Computed properties of Lu6In2S7O5 (P1)

Lu6In2S7O5 was modelled from Lu3ScO6 (R-3; itself a constructed crystal) by replacing Sc by In, then replacing 58.3% of the O by S in an ordered pattern.

The geometry is from r2SCAN (VASP, 520 eV cutoff). Single-point runs followed with the hybrid HSE06 (VASP). Values from PBEsol (VASP) follow a separate relaxation.

Computing times, on virtual CPUs of a shared Intel Xeon server
Method | k-points | One run
r2SCAN (VASP) | 3×3×3 | 4.8 min on 16 CPUs
PBEsol (VASP) | 3×3×3 | 4.7 min on 12 CPUs
r2SCAN+D3(BJ) (VASP) | 3×3×3 | 9.4 min on 8 CPUs
LMBJ (VASP) | 3×3×3 | 12 min on 8 CPUs
HSE06 (VASP) | 2×2×2 | 19 min on 16 CPUs
One run is the wall time to compute the 20-atom cell from scratch, at fixed geometry with those k-points, plus any analysis of its bands, orbitals and charges, which differs between methods.

An atom moved by 0.9 Å as the cell relaxed, so its bonds may not be those that it was built with. The formation energy's elemental references include the S8 molecule.

The crystal is triclinic (P1). Its primitive cell in POSCAR format:
Lu6In2S7O5
1.0
5.1781 3.2352 4.1381
-4.8677 2.9789 3.9276
-0.0632 -6.3811 4.1575
S O In Lu
7 5 2 6
Direct
0.4488 0.6006 0.2253
0.6184 0.42 0.8382
0.2181 0.3666 0.5996
0.5756 0.1507 0.4068
0.0499 0.8932 0.2722
0.6659 0.9113 0.9622
0.9959 0.3261 0.1282
0.8251 0.5552 0.4519
0.3606 0.8019 0.6058
0.9605 0.0133 0.6576
0.2823 0.1178 0.9439
0.0971 0.709 0.8816
0.9918 0.0091 0.9333
0.5382 0.5599 0.5502
0.2555 0.4576 0.9436
0.795 0.6243 0.1641
0.919 0.2191 0.4572
0.0685 0.7279 0.5932
0.3864 0.9674 0.1683
0.4474 0.0689 0.7168

Property | r2SCAN | HSE06 | PBEsol
Band gap (eV) | 2.69 | 3.34 | 2.16
Formation energy (eV/atom) | −2.388 | n/a | −2.148
Volume per atom (Å³) | 19.39 | n/a | 18.95
Harmonic-mean electron mass (m_e) | 0.572 | n/a | 0.480

In r2SCAN the gap is direct; the valence edge is mainly S p.